Relaxed crystal structures

PON (R3m), relaxed in PBE:
{"group": "R3m", "cell": {"a": 12.003, "c": 7.014}, "sites": [["P", "18c", -0.0024, 0.2438, 0.5], ["N", "9b", 0.1, 0.2, 0.4844], ["N", "9b", 0.1891, 0.3782, 0.1074], ["O", "18c", 0.0371, 0.3742, 0.3814]]}

PON (R32), relaxed in PBE:
{"group": "R32", "cell": {"a": 8.69, "c": 14.367}, "sites": [["P", "18f", 0.1855, 0.006, 0.0984], ["N", "18f", 0.1779, 0.1838, 0.1091], ["O", "9d", 0.2767, 0, 0], ["O", "9e", 0.3418, 0, 0.5]]}

PON (R32), relaxed in PBE:
{"group": "R32", "cell": {"a": 7.866, "c": 7.306}, "sites": [["P", "9d", 0.2023, 0, 0], ["N", "9d", 0.7996, 0, 0], ["O", "9e", 0.3272, 0, 0.5]]}

PON (R32), relaxed in PBE:
{"group": "R32", "cell": {"a": 7.641, "c": 7.929}, "sites": [["P", "9d", 0.2269, 0, 0], ["O", "9d", 0.8081, 0, 0], ["N", "9e", 0.3301, 0, 0.5]]}

PON (C2), relaxed in PBE:
{"group": "I2", "cell": {"a": 7.021, "b": 11.654, "c": 6.833, "beta": 88.73}, "sites": [["P", "2a", 0, 0, 0], ["P", "4c", 0.0152, 0.2049, 0.2119], ["P", "4c", 0.201, 0.7782, -0.0096], ["N", "4c", 0.0444, 0.0709, 0.1915], ["N", "2a", 0, 0.7185, 0], ["N", "4c", 0.1621, 0.2728, 0.3331], ["O", "2a", 0, 0.2669, 0], ["O", "4c", 0.1738, 0.9145, 0.9459], ["O", "4c", 0.7999, 0.2322, 0.2913]]}

PNF2 (Cmc21), relaxed in PBE:
{"group": "Cmc2_1", "cell": {"a": 9.697, "b": 6.049, "c": 4.993}, "sites": [["P", "4a", 0, 0.1236, 0.25], ["N", "4a", 0, 0.082, 0.56], ["F", "8b", 0.1224, 0.283, 0.1858]]}

PON (C2), relaxed in PBE:
{"group": "I2", "cell": {"a": 7.328, "b": 10.861, "c": 7.132, "beta": 86.14}, "sites": [["P", "2a", 0, 0, 0], ["P", "4c", 0.315, 0.1586, 0.0661], ["P", "4c", 0.5304, 0.3327, 0.1755], ["N", "4c", 0.1506, 0.0692, 0.103], ["N", "2b", 0.5, 0.4205, 0], ["N", "4c", 0.363, 0.2435, 0.2382], ["O", "4c", 0.6012, 0.4066, 0.3486], ["O", "2b", 0.5, 0.0787, 0], ["O", "4c", 0.2896, 0.2437, 0.8773]]}

PN2H (C2), relaxed in PBE:
{"group": "I2", "cell": {"a": 6.931, "b": 11.717, "c": 7.135, "beta": 92.79}, "sites": [["P", "2a", 0, 0, 0], ["P", "4c", 0.0229, 0.2031, 0.2106], ["P", "4c", 0.2015, 0.7716, 0.9797], ["N", "4c", 0.0835, 0.0739, 0.1751], ["N", "2a", 0, 0.7074, 0], ["N", "4c", 0.1533, 0.281, 0.3432], ["N", "2a", 0, 0.2694, 0], ["N", "4c", 0.1594, 0.9094, 0.9107], ["N", "4c", 0.797, 0.2071, 0.2958], ["H", "2a", 0, 0.3563, 0], ["H", "4c", 0.1905, 0.9277, 0.7761], ["H", "4c", 0.6937, 0.1636, 0.2179]]}

SiPN3 (Cc), relaxed in PBE:
{"group": "Cc", "cell": {"a": 9.189, "b": 5.315, "c": 4.716, "beta": 89.5}, "sites": [["Si", "4a", 0.173, 0.1611, 0.282], ["P", "4a", 0.8417, 0.1596, 0.2706], ["N", "4a", 0.2241, 0.1329, 0.6373], ["N", "4a", 0.7903, 0.1154, 0.6135], ["N", "4a", 1.002, 0.2314, 0.2128]]}
